Relaxed point defects in BiLa3O6 (I213)

Each is one defect in a periodic cell, named by the atoms that it adds and removes. Nearby atoms may have rearranged, and its site needn't be the most stable one. Unless it was free, the lattice is the bulk crystal's, which may come from another functional.

One interstitial Bi atom (Bi9La24O48, charge +2, atomic moments summing to 0.8 μB), loosely relaxed in r2SCAN:
81
Lattice="0 0 -11.3342 0 11.3342 0 11.3342 0 0" pbc="T T T"
La 0.034 8.484 -11.054
La 5.642 2.757 -11.025
O 6.81 0.664 -10.053
O 3.906 1.36 -10.146
O 10.052 1.423 -10.056
O 7.286 4.322 -10.088
O 1.707 7.044 -10.061
O 9.546 9.808 -10.116
O 1.213 4.035 -10.024
O 7.027 7.463 -9.911
O 4.29 9.449 -9.923
O 1.335 10.054 -9.746
O 4.271 4.409 -9.598
O 9.941 6.915 -9.591
Bi 8.606 8.352 -8.634
Bi 8.246 0.472 -8.463
Bi 2.829 2.899 -8.505
Bi 8.612 3.435 -8.497
La 0.42 5.683 -8.488
La 5.94 5.775 -8.515
Bi 2.801 8.453 -8.493
La 4.984 11.291 -8.544
La 11.248 11.299 -8.433
O 4.237 6.982 -7.431
O 1.409 1.297 -7.304
O 6.941 10.486 -7.257
O 10.007 4.582 -7.211
O 4.386 1.834 -7.131
O 7.046 4.072 -7.149
O 1.771 4.304 -6.973
O 7.26 7.076 -6.899
O 1.235 7.265 -6.947
O 10.208 9.817 -6.899
O 3.891 9.975 -6.912
O 9.786 1.415 -6.741
La 5.663 8.588 -6.004
La 0.036 2.876 -5.921
La 2.847 0.39 -5.631
La 8.472 5.466 -5.574
La 2.862 6.013 -5.647
La 5.701 2.835 -5.371
La 8.656 11.013 -5.378
La 0.06 8.501 -5.304
O 1.617 10.077 -4.455
O 9.83 6.965 -4.429
O 4.484 7.33 -4.373
O 6.914 9.754 -4.376
O 7.523 1.515 -4.322
O 3.866 4.206 -4.341
O 1.365 1.81 -4.219
O 10.005 3.953 -4.203
O 4.458 1.217 -4.141
O 6.917 4.503 -4.119
O 1.5 6.977 -3.849
O 9.912 9.93 -3.686
La 5.985 0.007 -2.865
Bi 8.483 8.389 -2.864
Bi 2.882 8.478 -2.869
La 0.395 0.007 -2.844
Bi 2.882 2.828 -2.803
Bi 8.463 2.91 -2.842
La 11.052 5.644 -2.811
La 5.295 5.653 -2.833
O 9.915 1.399 -1.963
O 1.487 4.288 -1.805
O 6.921 6.802 -1.551
O 4.411 10.136 -1.604
O 6.925 1.617 -1.371
O 9.974 7.439 -1.424
O 1.313 9.533 -1.441
O 7.47 9.795 -1.418
O 4.483 4.019 -1.281
O 3.861 7.102 -1.327
O 1.562 1.257 -1.206
O 9.839 4.424 -1.121
La 8.596 0.21 -0.357
La 5.664 8.512 -0.358
La 11.328 2.796 -0.308
La 8.495 5.998 -0.056
La 2.814 10.957 -0.073
La 2.842 5.299 -0.013

O in place of one La atom (Bi8La23O49, charge +1), loosely relaxed in r2SCAN:
80
Lattice="0 0 -11.3342 0 11.3342 0 11.3342 0 0" pbc="T T T"
La 2.879 11.014 -11.331
La 8.487 0.415 -11.24
La 5.603 2.892 -11.037
La 11.295 8.656 -10.863
O 1.422 6.936 -10.177
O 4.625 9.865 -10.144
O 9.715 2.274 -10.02
O 7.479 4.283 -9.986
O 4.486 4.694 -9.965
O 9.123 9.76 -10.015
O 3.889 1.549 -9.939
O 6.966 7.495 -9.889
O 1.399 3.873 -9.82
O 1.656 9.861 -9.637
O 7.027 1.499 -9.433
O 9.808 7.075 -9.388
Bi 8.353 8.446 -8.586
Bi 2.868 8.462 -8.604
La 5.334 0.016 -8.513
Bi 8.397 2.932 -8.549
La 0.327 5.694 -8.483
La 5.981 5.682 -8.54
Bi 2.901 2.901 -8.43
O 9.797 4.347 -7.63
O 7.09 9.916 -7.576
O 1.631 1.516 -7.449
O 6.978 3.909 -7.18
O 1.432 7.493 -7.156
O 4.524 6.689 -7.076
O 7.517 7.115 -7.071
O 3.922 9.825 -7.061
O 9.062 1.681 -7.001
O 10.527 10.165 -6.951
O 4.555 1.495 -6.893
O 9.644 8.996 -6.857
O 1.357 4.463 -6.744
La 11.268 2.654 -6.242
La 5.609 8.457 -6.003
La 8.531 11.021 -5.81
La 2.79 0.326 -5.711
La 8.609 5.35 -5.721
La 2.851 5.941 -5.624
La 5.711 2.79 -5.346
La 0.153 8.499 -5.336
O 9.821 6.921 -4.565
O 1.055 1.491 -4.516
O 4.183 4.375 -4.511
O 7.346 1.313 -4.414
O 10.048 3.866 -4.387
O 7 9.618 -4.394
O 1.823 9.918 -4.312
O 4.414 7.481 -4.184
O 1.421 6.92 -3.975
O 4.219 1.338 -3.914
O 7.195 4.393 -3.937
O 9.927 10.042 -3.931
Bi 8.601 2.952 -2.99
Bi 8.493 8.656 -2.978
Bi 2.801 2.841 -2.881
La 6.019 0.05 -2.846
La 5.337 5.659 -2.814
La 11.024 5.71 -2.842
Bi 2.868 8.494 -2.787
La 0.365 11.323 -2.809
O 4.317 10.039 -1.766
O 1.272 4.415 -1.612
O 4.293 3.841 -1.518
O 7.003 6.779 -1.538
O 7.5 9.95 -1.455
O 10.159 1.08 -1.35
O 1.86 1.449 -1.39
O 9.589 4.285 -1.388
O 6.812 1.529 -1.195
O 4.046 7.01 -1.226
O 10.188 7.305 -1.248
O 1.219 9.766 -1.228
La 5.722 8.536 -0.42
La 0.019 2.839 -0.299
La 2.771 5.387 -0.052
La 8.578 6.016 -0.069

O in place of one La atom (Bi8La23O49, charge +3), loosely relaxed in r2SCAN:
80
Lattice="0 0 -11.3342 0 11.3342 0 11.3342 0 0" pbc="T T T"
La 8.521 0.376 -11.261
La 5.676 2.808 -11.07
La 11.239 8.712 -10.766
O 3.916 1.381 -10.081
O 9.693 2.309 -10.063
O 7.412 4.297 -10.007
O 1.837 7.071 -9.974
O 9.126 9.707 -10.016
O 1.367 3.938 -9.95
O 7.022 7.428 -9.886
O 4.335 9.396 -9.918
O 4.237 4.266 -9.509
O 1.617 9.857 -9.539
O 7.032 1.444 -9.433
O 9.851 7.003 -9.428
Bi 2.868 2.816 -8.688
Bi 8.395 2.92 -8.559
La 5.963 5.661 -8.557
Bi 2.849 8.481 -8.573
La 0.359 5.611 -8.521
Bi 8.399 8.407 -8.524
La 5.292 11.324 -8.546
O 9.816 4.31 -7.611
O 4.2 7.026 -7.639
O 7.024 9.877 -7.643
O 1.206 1.031 -7.271
O 6.963 3.94 -7.21
O 1.439 7.561 -7.217
O 7.339 7.037 -7.07
O 3.809 9.809 -7.105
O 4.457 1.486 -7.023
O 8.99 1.677 -6.996
O 9.653 8.98 -6.994
O 1.434 4.385 -6.864
O 0.37 0.185 -6.33
La 11.195 2.627 -6.131
La 5.642 8.53 -6.049
La 8.569 10.962 -5.85
La 8.585 5.358 -5.737
La 2.829 5.957 -5.732
La 2.752 0.247 -5.648
La 5.713 2.765 -5.41
La 0.05 8.574 -5.442
O 4.284 4.47 -4.714
O 6.859 9.815 -4.6
O 9.775 6.939 -4.511
O 10.016 3.848 -4.356
O 7.479 1.391 -4.334
O 1.322 1.831 -4.272
O 4.317 7.544 -4.268
O 1.396 6.912 -4.151
O 1.86 9.878 -4.199
O 9.998 10.07 -4.097
O 4.285 1.313 -3.954
O 7.168 4.385 -4.031
Bi 8.492 2.915 -3.003
Bi 2.79 2.726 -2.927
La 5.392 5.648 -2.867
La 11.05 5.689 -2.897
Bi 2.834 8.4 -2.881
La 6.054 11.311 -2.881
La 0.279 0.017 -2.834
Bi 8.596 8.476 -2.815
O 7.136 6.9 -1.689
O 4.283 9.987 -1.711
O 1.368 4.506 -1.631
O 10.075 1.173 -1.48
O 1.867 1.443 -1.4
O 10.087 7.503 -1.367
O 7.497 9.911 -1.43
O 4.582 4.099 -1.316
O 9.727 4.425 -1.312
O 6.832 1.463 -1.19
O 4.189 6.967 -1.217
O 0.946 9.943 -1.078
La 11.316 2.899 -0.37
La 5.734 8.494 -0.41
La 2.892 5.354 -0.086
La 8.596 6.012 -0.056
La 2.799 10.948 -0.074

O in place of one La atom (Bi8La23O49, charge -1), loosely relaxed in r2SCAN:
80
Lattice="0 0 -11.3342 0 11.3342 0 11.3342 0 0" pbc="T T T"
La 2.877 10.949 -11.24
La 0.042 8.468 -11.028
La 5.661 2.719 -10.881
O 10.362 1.419 -10.187
O 1.06 4.28 -10.203
O 7.231 4.429 -10.167
O 3.731 1.488 -10.147
O 9.59 9.828 -10.077
O 1.812 7.088 -9.953
O 7.023 7.451 -9.958
O 4.092 8.997 -10.03
O 7.359 1.476 -9.685
O 4.196 4.374 -9.54
O 9.914 6.978 -9.525
O 1.43 9.892 -9.408
Bi 8.566 8.46 -8.653
Bi 2.841 2.783 -8.595
Bi 8.557 2.91 -8.592
La 0.323 5.632 -8.462
La 6.002 5.679 -8.548
Bi 2.773 8.412 -8.518
La 10.991 11.316 -8.467
O 4.154 6.982 -7.565
O 1.222 1.223 -7.253
O 7.037 10.148 -7.338
O 7.058 3.834 -7.229
O 10.034 4.529 -7.174
O 1.337 7.485 -7.158
O 9.527 1.47 -7.055
O 4.084 2.21 -6.993
O 3.453 9.662 -6.983
O 10.078 9.713 -6.972
O 7.109 6.968 -6.87
O 1.554 4.422 -6.812
O 6.179 11.064 -6.493
La 5.581 8.667 -6.125
La 11.315 2.862 -5.972
La 2.893 0.352 -5.843
La 8.465 5.378 -5.681
La 2.873 5.947 -5.686
La 8.465 11.076 -5.681
La 5.729 2.72 -5.455
La 0.027 8.576 -5.355
O 9.849 6.936 -4.525
O 1.589 10.104 -4.456
O 3.939 4.255 -4.396
O 4.394 7.422 -4.358
O 7.004 9.49 -4.261
O 4.469 1.081 -4.212
O 7.541 1.442 -4.248
O 1.405 1.828 -4.248
O 9.946 3.838 -4.187
O 6.922 4.44 -4.176
O 1.505 7.005 -3.942
O 9.921 10.023 -3.886
Bi 2.915 8.431 -2.951
Bi 2.883 2.755 -2.857
La 5.343 5.596 -2.866
La 11.036 5.648 -2.862
Bi 8.482 8.576 -2.91
La 0.403 0.004 -2.832
Bi 8.47 2.874 -2.795
La 6.028 11.316 -2.839
O 9.882 1.364 -1.867
O 1.542 4.298 -1.922
O 6.959 6.834 -1.614
O 4.449 10.183 -1.465
O 3.847 7.077 -1.421
O 1.718 1.298 -1.293
O 10.255 7.241 -1.311
O 1.225 9.703 -1.27
O 7.515 9.864 -1.347
O 6.789 1.495 -1.247
O 4.557 4.111 -1.227
O 9.784 4.357 -1.224
La 0.064 2.814 -0.41
La 5.673 8.459 -0.361
La 8.521 5.975 -0.065
La 8.535 0.35 -0.018
La 2.87 5.311 -0.036

O in place of one La atom (Bi8La23O49, charge -3), loosely relaxed in r2SCAN:
80
Lattice="0 0 -11.3342 0 11.3342 0 11.3342 0 0" pbc="T T T"
La 2.921 10.968 -11.239
La 0.07 8.5 -11.046
La 5.641 2.762 -10.899
O 3.784 1.523 -10.229
O 1.57 6.985 -10.19
O 10.231 1.524 -10.123
O 1.129 4.128 -10.145
O 7.279 4.415 -10.148
O 4.214 9.185 -10.063
O 9.561 9.883 -10.099
O 6.988 7.422 -9.976
O 7.304 1.478 -9.67
O 1.302 10.123 -9.714
O 4.195 4.412 -9.544
O 9.878 7.018 -9.5
Bi 2.825 2.815 -8.579
Bi 8.554 2.886 -8.609
Bi 8.521 8.48 -8.644
La 0.345 5.661 -8.489
La 6.016 5.686 -8.525
Bi 2.872 8.495 -8.487
La 10.982 11.316 -8.513
O 4.254 6.922 -7.461
O 1.236 1.191 -7.266
O 7.003 10.221 -7.28
O 7.055 3.859 -7.204
O 10.067 4.52 -7.173
O 9.545 1.464 -7.019
O 4.108 2.22 -6.975
O 1.654 4.297 -6.95
O 10.088 9.675 -7.004
O 7.281 7.005 -6.95
O 1.182 7.206 -6.906
O 3.59 9.686 -6.792
O 6.208 11.13 -6.382
La 5.594 8.619 -6.076
La 0.017 2.854 -6.007
La 2.924 0.359 -5.828
La 8.49 5.367 -5.685
La 2.853 5.978 -5.699
La 8.498 11.065 -5.667
La 5.758 2.702 -5.469
La 0.026 8.525 -5.343
O 1.54 10.141 -4.502
O 9.783 6.943 -4.447
O 4.498 7.235 -4.446
O 3.85 4.183 -4.323
O 4.472 1.127 -4.167
O 7.581 1.452 -4.24
O 1.396 1.842 -4.232
O 9.968 3.84 -4.182
O 6.907 4.44 -4.205
O 7.016 9.472 -4.243
O 1.489 7.034 -3.852
O 9.907 10.023 -3.857
La 0.399 0.013 -2.87
Bi 2.93 2.775 -2.862
La 5.324 5.623 -2.894
Bi 2.878 8.533 -2.893
Bi 8.493 8.549 -2.883
La 6.051 11.308 -2.855
Bi 8.479 2.887 -2.785
La 11.04 5.662 -2.822
O 9.857 1.36 -1.865
O 1.523 4.275 -1.892
O 6.972 6.813 -1.629
O 4.441 10.167 -1.581
O 1.374 9.501 -1.49
O 3.831 7.117 -1.426
O 6.775 1.519 -1.263
O 4.526 4.108 -1.262
O 10.194 7.264 -1.327
O 7.489 9.879 -1.32
O 1.582 1.181 -1.223
O 9.795 4.363 -1.196
La 0.06 2.786 -0.392
La 5.653 8.481 -0.376
La 8.516 6.003 -0.051
La 8.487 0.361 -0.005
La 2.813 5.32 -0.039

O in place of one La atom (Bi8La23O49, charge -5), loosely relaxed in r2SCAN:
80
Lattice="0 0 -11.3342 0 11.3342 0 11.3342 0 0" pbc="T T T"
La 8.576 0.303 -11.257
La 11.332 8.376 -11.138
La 2.875 11.01 -11.15
La 5.724 2.771 -10.919
O 3.802 1.648 -10.401
O 1.588 6.926 -10.317
O 7.199 4.473 -10.201
O 10.342 1.458 -10.132
O 1.221 4.053 -10.122
O 4.26 9.292 -9.99
O 9.452 9.815 -9.982
O 1.07 9.967 -10.044
O 10.046 6.782 -9.812
O 7.061 7.522 -9.825
O 7.377 1.483 -9.661
O 4.198 4.343 -9.466
Bi 2.892 2.722 -8.617
Bi 8.645 2.88 -8.555
La 6.029 5.64 -8.476
La 0.443 5.703 -8.538
Bi 8.609 8.44 -8.467
La 11.253 11.315 -8.497
Bi 2.872 9.013 -8.389
O 2.517 11.14 -8.343
O 4.394 6.767 -7.282
O 7.348 9.827 -7.331
O 7.115 3.793 -7.191
O 10.118 4.547 -7.219
O 9.435 1.523 -7.055
O 4.23 2.184 -7.013
O 1.757 4.312 -6.955
O 0.994 1.292 -6.926
O 7.33 6.833 -6.87
O 1.171 7.213 -6.85
O 10.308 9.849 -6.89
O 3.915 9.635 -6.54
La 5.769 8.451 -6.046
La 2.904 0.342 -5.932
La 0.073 2.983 -5.927
La 8.553 11.021 -5.767
La 8.55 5.291 -5.667
La 2.899 6.02 -5.717
La 5.691 2.829 -5.382
La 0.073 8.517 -5.296
O 9.86 6.878 -4.496
O 1.575 10.165 -4.518
O 6.927 9.784 -4.386
O 7.58 1.485 -4.3
O 3.862 4.179 -4.273
O 4.559 7.234 -4.346
O 4.514 1.137 -4.204
O 1.432 1.907 -4.122
O 9.997 3.86 -4.113
O 6.919 4.492 -4.14
O 1.539 7.069 -3.76
O 9.89 9.971 -3.815
La 0.424 0 -2.867
Bi 8.464 8.501 -2.922
Bi 2.941 8.553 -2.87
La 6.063 0.006 -2.844
Bi 2.953 2.756 -2.81
Bi 8.482 2.831 -2.762
La 5.343 5.671 -2.816
La 11.053 5.666 -2.829
O 9.888 1.362 -1.868
O 1.56 4.276 -1.875
O 9.962 7.426 -1.576
O 1.386 9.489 -1.571
O 6.92 6.89 -1.548
O 4.509 10.25 -1.452
O 3.868 7.176 -1.358
O 7.583 9.857 -1.379
O 6.912 1.539 -1.27
O 1.565 1.179 -1.208
O 4.617 4.14 -1.217
O 9.852 4.431 -1.17
La 0.079 2.803 -0.382
La 5.697 8.542 -0.285
La 2.868 5.303 -0.002
La 8.493 6.01 -0.014

O in place of one La atom (Bi8La23O49, charge +4, atomic moments summing to 0.8 μB), loosely relaxed in r2SCAN:
80
Lattice="0 0 -11.3342 0 11.3342 0 11.3342 0 0" pbc="T T T"
La 8.531 0.385 -11.243
La 5.693 2.83 -11.111
La 11.241 8.716 -10.763
O 3.919 1.411 -10.096
O 9.705 2.325 -10.045
O 1.381 3.937 -9.955
O 7.4 4.314 -10.023
O 1.85 7.085 -9.976
O 9.133 9.724 -10.004
O 7.035 7.442 -9.889
O 4.33 9.408 -9.912
O 4.255 4.299 -9.57
O 1.62 9.883 -9.519
O 7.026 1.461 -9.437
O 9.859 7.007 -9.426
Bi 2.914 2.862 -8.747
Bi 8.387 2.933 -8.554
La 5.974 5.681 -8.564
Bi 2.852 8.486 -8.569
La 0.35 5.643 -8.516
Bi 8.404 8.421 -8.52
La 5.295 11.317 -8.54
O 9.808 4.342 -7.593
O 4.194 7.034 -7.639
O 7.019 9.877 -7.622
O 1.077 0.826 -7.293
O 6.955 3.934 -7.214
O 1.428 7.571 -7.21
O 7.343 7.04 -7.061
O 3.822 9.81 -7.079
O 4.467 1.44 -6.986
O 9.038 1.699 -6.995
O 9.668 9.005 -6.993
O 1.37 4.418 -6.814
O 0.332 0.069 -6.452
La 11.156 2.736 -6.117
La 5.655 8.518 -6.03
La 8.55 10.967 -5.829
La 8.559 5.375 -5.714
La 2.814 5.979 -5.719
La 2.871 0.221 -5.573
La 5.717 2.763 -5.403
La 0.03 8.55 -5.411
O 4.292 4.486 -4.732
O 9.74 6.958 -4.485
O 6.903 9.737 -4.508
O 1.292 1.722 -4.383
O 10.028 3.86 -4.372
O 7.457 1.371 -4.341
O 4.318 7.53 -4.26
O 1.9 9.88 -4.198
O 10.058 10.152 -4.181
O 1.386 6.913 -4.128
O 4.289 1.299 -3.955
O 7.165 4.359 -4.003
Bi 8.501 2.883 -2.985
Bi 2.748 2.752 -2.933
La 5.385 5.634 -2.888
La 11.026 5.712 -2.882
Bi 2.841 8.401 -2.865
La 6.063 11.316 -2.861
La 0.282 0.005 -2.822
Bi 8.559 8.494 -2.78
O 7.165 6.953 -1.753
O 1.367 4.466 -1.68
O 4.283 9.977 -1.705
O 10.087 1.17 -1.467
O 1.871 1.447 -1.425
O 4.488 4.018 -1.404
O 7.47 9.932 -1.383
O 9.713 4.406 -1.312
O 10.114 7.467 -1.319
O 6.88 1.513 -1.224
O 4.23 6.926 -1.201
O 0.964 9.942 -1.069
La 11.307 2.892 -0.374
La 5.725 8.494 -0.392
La 2.877 5.358 -0.118
La 8.605 6.023 -0.056
La 2.805 10.948 -0.076

O in place of one La atom (Bi8La23O49, charge +2, atomic moments summing to 0.9 μB), loosely relaxed in r2SCAN:
80
Lattice="0 0 -11.3342 0 11.3342 0 11.3342 0 0" pbc="T T T"
La 8.561 0.387 -11.243
La 5.741 2.851 -11.07
La 11.317 8.614 -10.866
O 6.762 7.016 -10.223
O 3.977 1.405 -10.148
O 9.419 9.831 -10.118
O 9.762 2.323 -10.025
O 1.329 4.027 -10.027
O 7.468 4.244 -9.963
O 1.953 7.088 -9.985
O 4.394 9.45 -9.904
O 1.668 9.893 -9.57
O 4.242 4.264 -9.508
O 9.931 6.985 -9.529
O 7.074 1.414 -9.434
Bi 2.907 2.801 -8.741
La 0.37 5.652 -8.55
Bi 2.867 8.512 -8.572
Bi 8.562 8.55 -8.622
La 5.292 0.004 -8.498
Bi 8.433 2.923 -8.534
La 5.978 5.695 -8.528
O 9.824 4.393 -7.567
O 4.179 7.105 -7.636
O 1.018 0.838 -7.278
O 6.996 3.83 -7.191
O 1.412 7.586 -7.238
O 6.838 10.191 -7.22
O 4.288 1.628 -7.095
O 3.756 9.867 -7.085
O 9.157 1.71 -6.998
O 9.751 9.161 -6.995
O 1.468 4.372 -6.891
O 6.96 6.811 -6.685
O 0.308 0.118 -6.368
La 11.185 2.806 -6.105
La 5.661 8.544 -5.969
La 8.579 11.016 -5.837
La 8.485 5.381 -5.668
La 2.818 6 -5.738
La 2.829 0.232 -5.592
La 5.682 2.749 -5.395
La 0.025 8.575 -5.417
O 4.226 4.452 -4.663
O 7.335 1.281 -4.41
O 10.047 3.918 -4.394
O 9.602 7.066 -4.389
O 1.308 1.788 -4.346
O 4.261 7.531 -4.256
O 1.291 6.833 -4.244
O 7.062 9.529 -4.247
O 1.885 9.887 -4.23
O 10.096 10.195 -4.162
O 4.298 1.231 -4.021
O 7.141 4.28 -3.953
Bi 8.531 2.84 -2.963
Bi 2.752 2.779 -2.901
La 5.382 5.656 -2.914
La 11.007 5.711 -2.889
Bi 8.533 8.585 -2.853
La 0.313 0.011 -2.829
Bi 2.826 8.421 -2.823
La 6.072 11.327 -2.835
O 7.191 7.007 -1.902
O 4.209 9.95 -1.802
O 1.395 4.42 -1.744
O 10.114 1.151 -1.465
O 1.863 1.456 -1.384
O 4.538 4.053 -1.351
O 9.593 4.272 -1.41
O 6.938 1.652 -1.314
O 4.143 6.938 -1.294
O 10.314 7.207 -1.198
O 1.055 9.901 -1.156
O 7.337 10.02 -1.242
La 11.308 2.896 -0.38
La 5.715 8.434 -0.406
La 2.9 5.337 -0.105
La 8.575 5.996 -0.067
La 2.832 10.952 -0.083

O in place of one La atom (Bi8La23O49, charge -2, atomic moments summing to 0.9 μB), relaxed in r2SCAN:
80
Lattice="0 0 -11.3342 0 11.3342 0 11.3342 0 0" pbc="T T T"
La 2.886 10.964 -11.24
La 0.039 8.489 -11.066
La 5.63 2.748 -10.87
O 1.486 6.885 -10.274
O 3.624 1.596 -10.162
O 10.221 1.511 -10.129
O 7.261 4.383 -10.143
O 4.207 9.207 -10.063
O 9.562 9.889 -10.096
O 1.26 3.943 -9.991
O 6.973 7.411 -9.972
O 1.311 10.072 -9.696
O 7.292 1.471 -9.648
O 4.188 4.423 -9.516
O 9.856 7.015 -9.494
Bi 2.787 2.887 -8.551
Bi 8.542 2.887 -8.619
Bi 8.507 8.484 -8.643
La 0.332 5.683 -8.497
La 6.021 5.69 -8.506
Bi 2.882 8.486 -8.508
La 10.985 11.308 -8.532
O 1.322 1.314 -7.431
O 4.274 6.923 -7.427
O 6.976 10.254 -7.271
O 7.075 3.855 -7.199
O 10.103 4.528 -7.154
O 9.595 1.458 -7.006
O 4.11 2.275 -6.988
O 1.715 4.276 -7.018
O 10.087 9.682 -7.011
O 7.29 7.022 -6.942
O 1.169 7.165 -6.903
O 3.571 9.698 -6.861
O 6.181 11.152 -6.355
La 5.594 8.628 -6.077
La 11.332 2.859 -6.015
La 2.938 0.365 -5.866
La 8.499 5.379 -5.68
La 2.87 5.985 -5.688
La 8.495 11.066 -5.664
La 5.775 2.711 -5.469
La 0.014 8.517 -5.349
O 1.533 10.163 -4.56
O 9.794 6.93 -4.437
O 4.484 7.256 -4.432
O 1.411 1.851 -4.271
O 3.85 4.186 -4.321
O 4.456 1.13 -4.194
O 7.59 1.464 -4.224
O 9.972 3.832 -4.17
O 6.907 4.442 -4.216
O 7.006 9.481 -4.244
O 9.905 10.019 -3.871
O 1.496 7.04 -3.838
La 0.394 0 -2.9
Bi 2.931 2.758 -2.891
La 5.339 5.622 -2.89
Bi 2.885 8.521 -2.888
Bi 8.485 8.547 -2.886
La 6.04 11.313 -2.852
Bi 8.486 2.884 -2.778
La 11.049 5.662 -2.801
O 9.865 1.366 -1.862
O 1.537 4.26 -1.852
O 6.971 6.818 -1.63
O 4.439 10.196 -1.551
O 1.369 9.515 -1.486
O 3.836 7.118 -1.422
O 1.579 1.17 -1.256
O 10.161 7.259 -1.331
O 7.488 9.881 -1.329
O 6.749 1.511 -1.237
O 4.573 4.115 -1.232
O 9.848 4.362 -1.143
La 0.078 2.752 -0.387
La 5.661 8.494 -0.373
La 2.844 5.304 -0.064
La 8.479 0.354 -0.007
La 8.502 5.99 -0.05

O in place of one Bi atom (Bi7La24O49, charge -1), loosely relaxed in r2SCAN:
80
Lattice="0 0 -11.3342 0 11.3342 0 11.3342 0 0" pbc="T T T"
La 8.525 5.984 -11.313
La 0.004 8.538 -11.05
La 5.636 2.824 -11
O 4.337 1.147 -10.274
O 4.698 4.907 -10.308
O 1.063 4.246 -10.236
O 1.726 7.154 -10.097
O 9.456 9.878 -9.98
O 1.102 10.359 -10.02
O 9.941 1.872 -9.89
O 7.631 4.159 -9.939
O 7.071 7.513 -9.902
O 4.293 9.496 -9.946
O 10.06 6.916 -9.798
O 7.173 1.37 -9.457
Bi 8.509 2.791 -8.54
La 0.336 5.642 -8.55
Bi 8.515 8.415 -8.518
Bi 2.768 8.567 -8.475
La 5.354 11.275 -8.494
La 10.958 11.316 -8.494
La 5.845 5.549 -8.4
O 4.161 7.155 -7.69
O 9.847 4.227 -7.641
O 7.109 9.911 -7.49
O 7.153 3.625 -7.159
O 9.36 1.436 -7.108
O 1.097 0.946 -7.011
O 1.233 7.352 -7.039
O 10.12 9.835 -6.892
O 3.951 9.91 -6.905
O 7.224 6.862 -6.839
O 4.765 1.234 -6.747
O 4.633 4.629 -6.701
O 1.192 4.488 -6.607
La 11.323 2.765 -6.017
La 5.623 8.439 -6.05
La 2.895 5.853 -5.836
La 2.85 0.299 -5.691
La 8.483 5.26 -5.748
La 8.396 10.984 -5.708
La 5.486 2.935 -5.485
La 0.022 8.484 -5.392
O 9.81 6.83 -4.626
O 6.739 9.825 -4.454
O 1.557 10.05 -4.471
O 4.514 7.133 -4.403
O 7.49 1.441 -4.316
O 9.925 3.813 -4.294
O 3.596 4.147 -4.172
O 1.326 1.844 -4.147
O 7.01 4.381 -3.977
O 1.422 7.047 -3.792
O 9.808 9.953 -3.824
O 4.139 1.37 -3.716
Bi 8.362 2.897 -2.966
La 10.998 5.651 -2.941
Bi 2.849 8.485 -2.945
Bi 8.442 8.474 -2.878
La 5.971 0.016 -2.809
Bi 2.763 2.771 -2.818
La 5.228 5.615 -2.829
La 0.327 11.248 -2.832
O 1.403 4.209 -1.965
O 4.479 10.064 -1.561
O 10.065 1.073 -1.504
O 4.192 3.652 -1.482
O 6.848 6.693 -1.508
O 9.938 7.506 -1.527
O 1.374 9.524 -1.531
O 1.858 1.418 -1.393
O 3.806 7.066 -1.437
O 7.495 9.823 -1.388
O 6.893 1.565 -1.261
O 9.833 4.446 -1.239
La 11.3 2.862 -0.363
La 5.614 8.378 -0.306
La 8.478 0.292 -0.023
La 2.769 5.362 -0.031
La 2.931 10.997 -0.036

O in place of one Bi atom (Bi7La24O49, charge -3), loosely relaxed in r2SCAN:
80
Lattice="0 0 -11.3342 0 11.3342 0 11.3342 0 0" pbc="T T T"
La 8.52 6.01 -11.319
La 5.613 2.874 -10.991
La 0.01 8.492 -11.042
O 4.328 1.136 -10.356
O 1.071 4.264 -10.201
O 4.592 4.817 -10.101
O 1.743 7.148 -10.055
O 7.627 4.167 -9.959
O 9.467 9.894 -10.034
O 9.934 1.847 -9.935
O 7.052 7.533 -9.909
O 4.292 9.474 -9.929
O 1.137 10.218 -9.906
O 10.049 6.905 -9.749
O 7.187 1.359 -9.483
Bi 8.518 2.784 -8.56
La 0.363 5.629 -8.513
Bi 8.498 8.424 -8.529
Bi 2.782 8.565 -8.463
La 5.324 11.304 -8.516
La 10.957 11.313 -8.509
La 5.859 5.535 -8.366
O 9.867 4.204 -7.662
O 4.197 7.163 -7.659
O 7.111 9.955 -7.491
O 7.174 3.603 -7.173
O 1.086 0.97 -7.078
O 9.355 1.421 -7.131
O 1.236 7.342 -7.008
O 4.656 1.346 -6.928
O 7.285 6.894 -6.859
O 10.149 9.816 -6.899
O 3.997 9.941 -6.894
O 4.639 4.622 -6.711
O 1.177 4.479 -6.559
La 5.638 8.454 -6.066
La 11.321 2.727 -5.987
La 2.92 5.831 -5.816
La 2.853 0.328 -5.71
La 8.489 5.235 -5.723
La 8.442 10.97 -5.707
La 5.485 2.905 -5.495
La 0.041 8.478 -5.354
O 9.79 6.846 -4.583
O 1.58 10.031 -4.452
O 4.485 7.196 -4.445
O 6.816 9.766 -4.445
O 7.569 1.4 -4.3
O 9.932 3.797 -4.251
O 1.254 1.715 -4.194
O 3.674 4.174 -4.176
O 6.971 4.451 -4.12
O 4.338 1.215 -4.005
O 1.42 7.031 -3.789
O 9.821 9.937 -3.826
La 5.971 0.009 -2.858
Bi 8.399 2.838 -2.872
La 5.267 5.622 -2.876
La 11.011 5.624 -2.904
Bi 2.824 8.497 -2.938
Bi 8.451 8.459 -2.89
Bi 2.864 2.769 -2.773
La 0.311 11.317 -2.833
O 1.393 4.287 -1.851
O 9.823 1.293 -1.755
O 4.45 10.101 -1.581
O 6.874 6.75 -1.508
O 9.949 7.48 -1.502
O 1.353 9.46 -1.513
O 4.42 3.943 -1.406
O 3.841 7.105 -1.406
O 7.506 9.83 -1.378
O 6.849 1.555 -1.258
O 9.759 4.454 -1.244
O 1.415 1.165 -1.113
La 11.32 2.892 -0.365
La 5.604 8.431 -0.328
La 8.455 0.319 -0.07
La 2.815 5.365 -0.035
La 2.862 10.975 -0.023
